Relaxed structures from a DFT study of interstitial C at the coincidence interface of Si-terminated CoSi2(111) with Ta-terminated WC-type TaN(0001)

They can include metastable forms and reference structures, such as a clean host or a free molecule. Learned potentials proposed many of the starting structures, and made any amorphous part.

A slab (CCo35N36Si70Ta48), relaxed in r2SCAN with the first 45 atoms held:
190
Lattice="9.3964 3.255 0 -7.5171 6.51 0 0 0 37.41" pbc="T T F"
N -0.974 2.744 13.722
N -3.788 3.32 13.722
N 6.529 3.841 13.749
N 0.934 4.908 13.749
N -1.882 5.469 13.722
N -4.71 6.039 13.749
N -0.03 0.044 13.817
N 4.682 1.687 13.768
N 1.865 2.205 13.768
N 3.722 4.386 13.768
N 2.799 7.108 13.817
N -0.016 7.635 13.817
Ta -1.312 1.146 15.223
Ta 0.571 3.227 15.17
Ta -2.215 3.844 15.227
Ta -5.002 4.412 15.223
Ta 5.255 4.995 15.17
Ta -0.329 5.974 15.223
Ta -3.073 6.565 15.17
Ta 1.574 0.55 15.258
Ta 6.261 2.263 15.258
Ta 3.423 2.759 15.314
Ta 2.434 5.465 15.258
Ta 1.544 8.184 15.473
Si -0.207 0.553 17.38
Si 5.188 3.728 17.352
Si 1.702 3.803 17.352
Si 3.328 7.006 17.38
Si -0.368 7.228 17.38
Si -4.138 7.257 17.352
Si -2.215 3.844 17.686
Co -0.345 2.753 17.779
Co 7.234 2.831 17.846
Co -5.937 5.933 17.846
Co -2.204 6.009 17.779
Co 1.456 6.023 17.846
Co 5.302 6.026 17.779
Co 3.423 2.759 18.279
Si 1.526 1.652 18.813
Si -0.294 4.922 18.784
Si 7.155 4.897 18.784
Si -4.108 4.968 18.784
Si 3.413 4.956 18.813
Si -2.187 8.18 18.813
Si 1.544 8.184 18.778
Ta 1.543 0.589 6.506
Ta -1.275 1.131 6.505
Ta 6.243 2.217 6.506
Ta 3.423 2.76 6.504
Ta 0.605 3.302 6.502
Ta -2.215 3.845 6.5
Ta -5.035 4.388 6.505
Ta 5.302 4.929 6.503
Ta 2.483 5.473 6.506
Ta -0.335 6.016 6.505
Ta -3.155 6.558 6.502
Ta 1.544 8.185 6.511
N -0.022 0.045 7.985
N 4.677 1.676 7.98
N 1.858 2.216 7.98
N -0.962 2.758 7.977
N -3.782 3.303 7.977
N 6.555 3.844 7.98
N 3.735 4.387 7.98
N 0.918 4.93 7.98
N -1.9 5.473 7.977
N -4.721 6.015 7.98
N 2.795 7.101 7.985
N -0.02 7.643 7.985
Ta 1.543 0.589 9.412
Ta -1.275 1.13 9.409
Ta 6.243 2.216 9.412
Ta 3.423 2.759 9.409
Ta 0.605 3.301 9.405
Ta -2.215 3.844 9.401
Ta -5.036 4.388 9.409
Ta 5.301 4.929 9.405
Ta 2.483 5.473 9.412
Ta -0.334 6.016 9.409
Ta -3.154 6.558 9.405
Ta 1.544 8.184 9.424
N -0.024 0.041 10.88
N 4.678 1.679 10.866
N 1.86 2.213 10.866
N -0.964 2.755 10.858
N -3.784 3.306 10.857
N 6.554 3.842 10.863
N 3.732 4.386 10.866
N 0.92 4.93 10.862
N -1.896 5.473 10.857
N -4.722 6.017 10.863
N 2.793 7.104 10.88
N -0.017 7.643 10.88
Ta 1.541 0.589 12.331
Ta -1.28 1.123 12.32
Ta 6.244 2.214 12.331
Ta 3.423 2.759 12.331
Ta 0.607 3.297 12.304
Ta -2.215 3.844 12.299
Ta -5.038 4.396 12.32
Ta 5.297 4.929 12.304
Ta 2.485 5.475 12.331
Ta -0.325 6.014 12.321
Ta -3.152 6.562 12.304
Ta 1.544 8.184 12.376
Si -0.339 2.748 20.259
Si 7.188 2.762 20.268
Si -5.973 6.005 20.27
Si -2.201 6.014 20.26
Si 1.537 6.017 20.27
Si 5.296 6.023 20.261
Si 3.423 2.758 20.471
Co -4.086 4.932 21.03
Co -0.335 4.918 21.033
Co 7.175 4.934 21.03
Co 1.542 8.183 21.035
Co 1.509 1.653 21.072
Co 3.422 4.968 21.07
Co -2.179 8.163 21.069
Si -0.363 0.575 21.841
Si -2.215 3.844 21.833
Si 5.307 3.848 21.841
Si -4.091 7.09 21.844
Si 3.426 7.127 21.843
Si 1.538 3.845 21.851
Si -0.313 7.078 21.852
Si 1.544 1.672 23.381
Si -4.094 4.927 23.353
Si -0.331 4.923 23.357
Si 3.425 4.931 23.38
Si 7.18 4.929 23.352
Si -2.204 8.174 23.378
Si 1.544 8.179 23.355
Co -0.345 0.585 24.128
Co -2.215 3.841 24.128
Co 1.548 3.845 24.148
Co 5.306 3.839 24.129
Co -4.089 7.093 24.134
Co -0.325 7.084 24.143
Co 3.422 7.1 24.131
Si 7.18 2.749 24.884
Si -0.338 2.755 24.879
Si 3.43 2.754 24.902
Si -5.977 6.014 24.877
Si -2.212 6.006 24.901
Si 1.55 6.011 24.922
Si 5.302 6.01 24.883
Si -0.335 0.579 26.43
Si -2.215 3.832 26.434
Si 5.303 3.841 26.43
Si -4.078 7.098 26.433
Si -0.344 7.081 26.442
Si 3.428 7.102 26.428
Si 1.565 3.846 26.455
Co 3.452 2.743 27.209
Co 7.167 2.746 27.18
Co -0.328 2.752 27.176
Co -5.953 6.02 27.171
Co -2.229 5.991 27.216
Co 1.556 6.024 27.243
Co 5.296 6.01 27.185
Si 1.55 8.202 27.929
Si 1.56 1.683 27.971
Si -4.118 4.904 28
Si -0.337 4.919 27.962
Si 3.438 4.905 27.986
Si 7.182 4.921 27.961
Si -2.195 8.148 28.013
Si 3.507 2.706 29.513
Si -0.335 2.777 29.47
Si 7.179 2.77 29.475
Si -2.311 5.931 29.503
Si 1.556 5.976 29.533
Si 5.307 5.976 29.469
Si -5.95 6.061 29.455
Co -0.371 4.933 30.242
Co 1.573 8.368 30.216
Co 1.595 1.695 30.268
Co -4.226 4.858 30.332
Co 3.449 4.877 30.27
Co 7.166 4.928 30.257
Co -2.099 8.076 30.34
Si -0.317 0.731 30.878
Si -2.243 3.832 30.916
Si 1.524 3.835 30.892
Si 5.332 3.788 30.926
Si -4.076 7.078 30.947
Si -0.237 6.999 31.186
Si 3.355 6.955 31.208
C 1.558 7.262 31.609

A slab (CCo35N36Si70Ta48), relaxed in r2SCAN with the first 45 atoms held:
190
Lattice="9.3964 3.255 0 -7.5171 6.51 0 0 0 37.41" pbc="T T F"
N -0.974 2.744 13.722
N -3.788 3.32 13.722
N 6.529 3.841 13.749
N 0.934 4.908 13.749
N -1.882 5.469 13.722
N -4.71 6.039 13.749
N -0.03 0.044 13.817
N 4.682 1.687 13.768
N 1.865 2.205 13.768
N 3.722 4.386 13.768
N 2.799 7.108 13.817
N -0.016 7.635 13.817
Ta -1.312 1.146 15.223
Ta 0.571 3.227 15.17
Ta -2.215 3.844 15.227
Ta -5.002 4.412 15.223
Ta 5.255 4.995 15.17
Ta -0.329 5.974 15.223
Ta -3.073 6.565 15.17
Ta 1.574 0.55 15.258
Ta 6.261 2.263 15.258
Ta 3.423 2.759 15.314
Ta 2.434 5.465 15.258
Ta 1.544 8.184 15.473
Si -0.207 0.553 17.38
Si 5.188 3.728 17.352
Si 1.702 3.803 17.352
Si 3.328 7.006 17.38
Si -0.368 7.228 17.38
Si -4.138 7.257 17.352
Si -2.215 3.844 17.686
Co -0.345 2.753 17.779
Co 7.234 2.831 17.846
Co -5.937 5.933 17.846
Co -2.204 6.009 17.779
Co 1.456 6.023 17.846
Co 5.302 6.026 17.779
Co 3.423 2.759 18.279
Si 1.526 1.652 18.813
Si -0.294 4.922 18.784
Si 7.155 4.897 18.784
Si -4.108 4.968 18.784
Si 3.413 4.956 18.813
Si -2.187 8.18 18.813
Si 1.544 8.184 18.778
Ta 1.543 0.589 6.506
Ta -1.275 1.131 6.505
Ta 6.243 2.217 6.506
Ta 3.423 2.76 6.504
Ta 0.605 3.302 6.502
Ta -2.215 3.845 6.5
Ta -5.035 4.388 6.505
Ta 5.302 4.929 6.502
Ta 2.483 5.473 6.506
Ta -0.335 6.016 6.505
Ta -3.155 6.558 6.502
Ta 1.544 8.185 6.511
N -0.022 0.045 7.985
N 4.677 1.676 7.98
N 1.858 2.216 7.98
N -0.962 2.758 7.977
N -3.782 3.303 7.977
N 6.555 3.844 7.98
N 3.735 4.387 7.98
N 0.918 4.93 7.98
N -1.9 5.473 7.977
N -4.721 6.015 7.98
N 2.795 7.101 7.985
N -0.02 7.643 7.985
Ta 1.543 0.589 9.412
Ta -1.275 1.13 9.409
Ta 6.243 2.216 9.412
Ta 3.423 2.759 9.409
Ta 0.605 3.301 9.405
Ta -2.215 3.844 9.401
Ta -5.036 4.388 9.409
Ta 5.301 4.929 9.405
Ta 2.483 5.473 9.412
Ta -0.334 6.016 9.409
Ta -3.154 6.558 9.405
Ta 1.544 8.184 9.424
N -0.024 0.041 10.88
N 4.678 1.679 10.866
N 1.86 2.213 10.866
N -0.964 2.755 10.858
N -3.784 3.306 10.857
N 6.554 3.842 10.863
N 3.732 4.386 10.866
N 0.92 4.93 10.862
N -1.896 5.473 10.857
N -4.722 6.017 10.863
N 2.793 7.104 10.88
N -0.017 7.643 10.88
Ta 1.541 0.589 12.331
Ta -1.28 1.123 12.32
Ta 6.244 2.214 12.331
Ta 3.423 2.759 12.331
Ta 0.607 3.297 12.304
Ta -2.215 3.844 12.299
Ta -5.039 4.396 12.32
Ta 5.297 4.929 12.304
Ta 2.485 5.475 12.331
Ta -0.325 6.014 12.321
Ta -3.152 6.562 12.304
Ta 1.544 8.184 12.376
Si -0.34 2.747 20.26
Si 7.191 2.762 20.268
Si -5.97 6.004 20.269
Si -2.203 6.013 20.258
Si 1.538 6.016 20.271
Si 5.299 6.022 20.26
Si 3.427 2.758 20.473
Co -4.083 4.929 21.033
Co -0.338 4.917 21.03
Co 7.177 4.932 21.031
Co 1.547 8.183 21.037
Co 1.512 1.651 21.067
Co 3.425 4.968 21.069
Co -2.176 8.162 21.068
Si -0.361 0.577 21.839
Si -2.213 3.839 21.838
Si 1.537 3.844 21.841
Si 5.31 3.847 21.842
Si -4.089 7.088 21.842
Si -0.308 7.077 21.84
Si 3.43 7.126 21.845
Si 1.548 1.674 23.376
Si -4.086 4.926 23.357
Si -0.331 4.921 23.355
Si 3.428 4.934 23.379
Si 7.182 4.928 23.354
Si -2.202 8.179 23.377
Si 1.551 8.183 23.36
Co -0.336 0.589 24.128
Co -2.212 3.835 24.137
Co 1.549 3.844 24.128
Co 5.303 3.84 24.131
Co -4.085 7.097 24.13
Co -0.322 7.088 24.126
Co 3.43 7.103 24.138
Si -0.33 2.757 24.898
Si 3.425 2.754 24.905
Si 7.185 2.751 24.879
Si -5.969 6.015 24.886
Si -2.206 6.006 24.886
Si 1.551 6.009 24.904
Si 5.304 6.008 24.904
Si -0.324 0.59 26.431
Si -2.212 3.819 26.448
Si 1.549 3.841 26.422
Si 5.298 3.834 26.431
Si -4.076 7.094 26.432
Si -0.324 7.096 26.425
Si 3.428 7.092 26.44
Co -0.313 2.751 27.209
Co 3.418 2.757 27.208
Co 7.185 2.765 27.174
Co -5.958 6.014 27.18
Co -2.192 5.997 27.187
Co 1.545 6.007 27.217
Co 5.292 5.991 27.218
Si 1.547 8.221 27.945
Si 1.557 1.659 28.01
Si -4.083 4.917 27.966
Si -0.329 4.91 27.979
Si 3.419 4.911 27.997
Si 7.19 4.928 27.984
Si -2.195 8.17 27.953
Si -0.294 2.707 29.501
Si 3.451 2.691 29.467
Si 7.19 2.769 29.466
Si -5.957 5.967 29.467
Si -2.179 5.981 29.484
Si 5.25 5.957 29.528
Si 1.571 6.111 29.452
Co -4.081 4.883 30.25
Co -2.191 8.166 30.234
Co 1.586 1.541 30.32
Co -0.281 4.912 30.316
Co 7.188 4.941 30.278
Co 1.541 8.191 30.251
Co 3.312 4.87 30.362
C 1.443 4.697 30.718
Si -0.359 0.563 30.904
Si 5.314 3.81 30.909
Si -2.214 3.855 30.868
Si -3.999 7.017 30.893
Si -0.34 7.147 30.922
Si 3.435 7.131 30.922
Si 2.165 3.276 31.577

A slab (CCo35N36Si70Ta48), relaxed in r2SCAN with the first 45 atoms held:
190
Lattice="9.3964 3.255 0 -7.5171 6.51 0 0 0 37.41" pbc="T T F"
N -0.974 2.744 13.722
N -3.788 3.32 13.722
N 6.529 3.841 13.749
N 0.934 4.908 13.749
N -1.882 5.469 13.722
N -4.71 6.039 13.749
N -0.03 0.044 13.817
N 4.682 1.687 13.768
N 1.865 2.205 13.768
N 3.722 4.386 13.768
N 2.799 7.108 13.817
N -0.016 7.635 13.817
Ta -1.312 1.146 15.223
Ta 0.571 3.227 15.17
Ta -2.215 3.844 15.227
Ta -5.002 4.412 15.223
Ta 5.255 4.995 15.17
Ta -0.329 5.974 15.223
Ta -3.073 6.565 15.17
Ta 1.574 0.55 15.258
Ta 6.261 2.263 15.258
Ta 3.423 2.759 15.314
Ta 2.434 5.465 15.258
Ta 1.544 8.184 15.473
Si -0.207 0.553 17.38
Si 5.188 3.728 17.352
Si 1.702 3.803 17.352
Si 3.328 7.006 17.38
Si -0.368 7.228 17.38
Si -4.138 7.257 17.352
Si -2.215 3.844 17.686
Co -0.345 2.753 17.779
Co 7.234 2.831 17.846
Co -5.937 5.933 17.846
Co -2.204 6.009 17.779
Co 1.456 6.023 17.846
Co 5.302 6.026 17.779
Co 3.423 2.759 18.279
Si 1.526 1.652 18.813
Si -0.294 4.922 18.784
Si 7.155 4.897 18.784
Si -4.108 4.968 18.784
Si 3.413 4.956 18.813
Si -2.187 8.18 18.813
Si 1.544 8.184 18.778
Ta 1.543 0.589 6.506
Ta -1.275 1.131 6.505
Ta 6.243 2.217 6.506
Ta 3.423 2.76 6.504
Ta 0.604 3.302 6.502
Ta -2.215 3.845 6.5
Ta -5.035 4.388 6.505
Ta 5.302 4.929 6.502
Ta 2.483 5.473 6.506
Ta -0.335 6.016 6.505
Ta -3.155 6.558 6.502
Ta 1.544 8.185 6.511
N -0.022 0.045 7.984
N 4.677 1.676 7.979
N 1.858 2.216 7.979
N -0.962 2.758 7.976
N -3.782 3.303 7.976
N 6.555 3.844 7.979
N 3.735 4.387 7.979
N 0.918 4.93 7.979
N -1.901 5.473 7.976
N -4.721 6.015 7.979
N 2.795 7.101 7.984
N -0.02 7.643 7.984
Ta 1.543 0.589 9.412
Ta -1.275 1.13 9.409
Ta 6.243 2.216 9.412
Ta 3.423 2.759 9.409
Ta 0.605 3.301 9.405
Ta -2.215 3.844 9.4
Ta -5.036 4.388 9.409
Ta 5.301 4.929 9.405
Ta 2.483 5.473 9.412
Ta -0.334 6.016 9.409
Ta -3.154 6.558 9.405
Ta 1.544 8.184 9.424
N -0.024 0.041 10.88
N 4.677 1.679 10.866
N 1.86 2.213 10.866
N -0.964 2.755 10.857
N -3.784 3.306 10.857
N 6.554 3.842 10.863
N 3.732 4.386 10.866
N 0.92 4.93 10.862
N -1.897 5.473 10.857
N -4.722 6.017 10.862
N 2.793 7.104 10.88
N -0.017 7.643 10.88
Ta 1.541 0.589 12.331
Ta -1.28 1.123 12.32
Ta 6.244 2.214 12.331
Ta 3.423 2.759 12.331
Ta 0.607 3.297 12.304
Ta -2.215 3.844 12.299
Ta -5.039 4.396 12.32
Ta 5.297 4.929 12.304
Ta 2.485 5.475 12.331
Ta -0.325 6.014 12.32
Ta -3.152 6.562 12.304
Ta 1.544 8.184 12.376
Si -0.34 2.749 20.259
Si 7.189 2.762 20.269
Si -5.973 6.007 20.269
Si -2.202 6.015 20.259
Si 1.538 6.018 20.27
Si 5.297 6.023 20.26
Si 3.424 2.76 20.471
Co -4.086 4.933 21.03
Co -0.335 4.921 21.03
Co 7.176 4.933 21.031
Co 1.544 8.184 21.036
Co 1.508 1.654 21.072
Co 3.423 4.97 21.073
Co -2.179 8.163 21.069
Si -0.363 0.576 21.845
Si -2.213 3.844 21.827
Si 1.537 3.847 21.846
Si 5.31 3.847 21.846
Si -4.092 7.092 21.843
Si 3.427 7.129 21.844
Si -0.311 7.081 21.852
Si 1.539 1.673 23.381
Si -4.093 4.93 23.353
Si -0.33 4.929 23.351
Si 3.43 4.933 23.383
Si 7.183 4.928 23.355
Si -2.204 8.177 23.377
Si 1.546 8.183 23.357
Co -0.345 0.584 24.138
Co -2.214 3.844 24.117
Co 1.547 3.849 24.139
Co 5.311 3.838 24.138
Co -4.094 7.095 24.132
Co -0.323 7.091 24.141
Co 3.425 7.105 24.136
Si 7.182 2.749 24.913
Si -0.338 2.76 24.877
Si 3.427 2.756 24.891
Si -5.976 6.016 24.896
Si -2.212 6.01 24.883
Si 1.55 6.013 24.914
Si 5.306 6.012 24.875
Si -0.332 0.584 26.44
Si -2.211 3.838 26.424
Si 5.318 3.826 26.444
Si 1.552 3.857 26.444
Si -4.095 7.096 26.433
Si -0.331 7.09 26.438
Si 3.428 7.102 26.437
Co 7.201 2.734 27.23
Co -0.329 2.759 27.173
Co 3.427 2.754 27.185
Co -5.971 6.015 27.198
Co -2.214 6.008 27.181
Co 1.551 6.032 27.232
Co 5.306 6.007 27.171
Si 1.548 1.676 27.98
Si -4.096 4.918 27.967
Si -0.336 4.931 27.963
Si 3.434 4.915 27.976
Si 7.189 4.924 27.959
Si -2.217 8.168 27.974
Si 1.562 8.186 28.01
Si 3.425 2.746 29.484
Si 7.192 2.741 29.525
Si -0.337 2.778 29.46
Si -5.97 6.015 29.499
Si -2.245 5.987 29.466
Si 1.545 6.019 29.526
Si 5.319 5.995 29.459
Co 7.179 4.922 30.243
Co 1.537 1.669 30.277
Co -4.109 4.92 30.264
Co -0.339 4.933 30.251
Co 3.426 4.909 30.262
Co -2.208 8.162 30.261
Co 1.575 8.197 30.474
Si -0.35 0.702 30.924
Si -2.22 3.833 30.902
Si 1.54 3.837 30.909
Si 5.306 3.837 30.904
Si 3.516 7.016 30.932
Si -4.09 7.099 30.899
Si -0.485 7.005 31.091
C 0.94 7.808 31.973
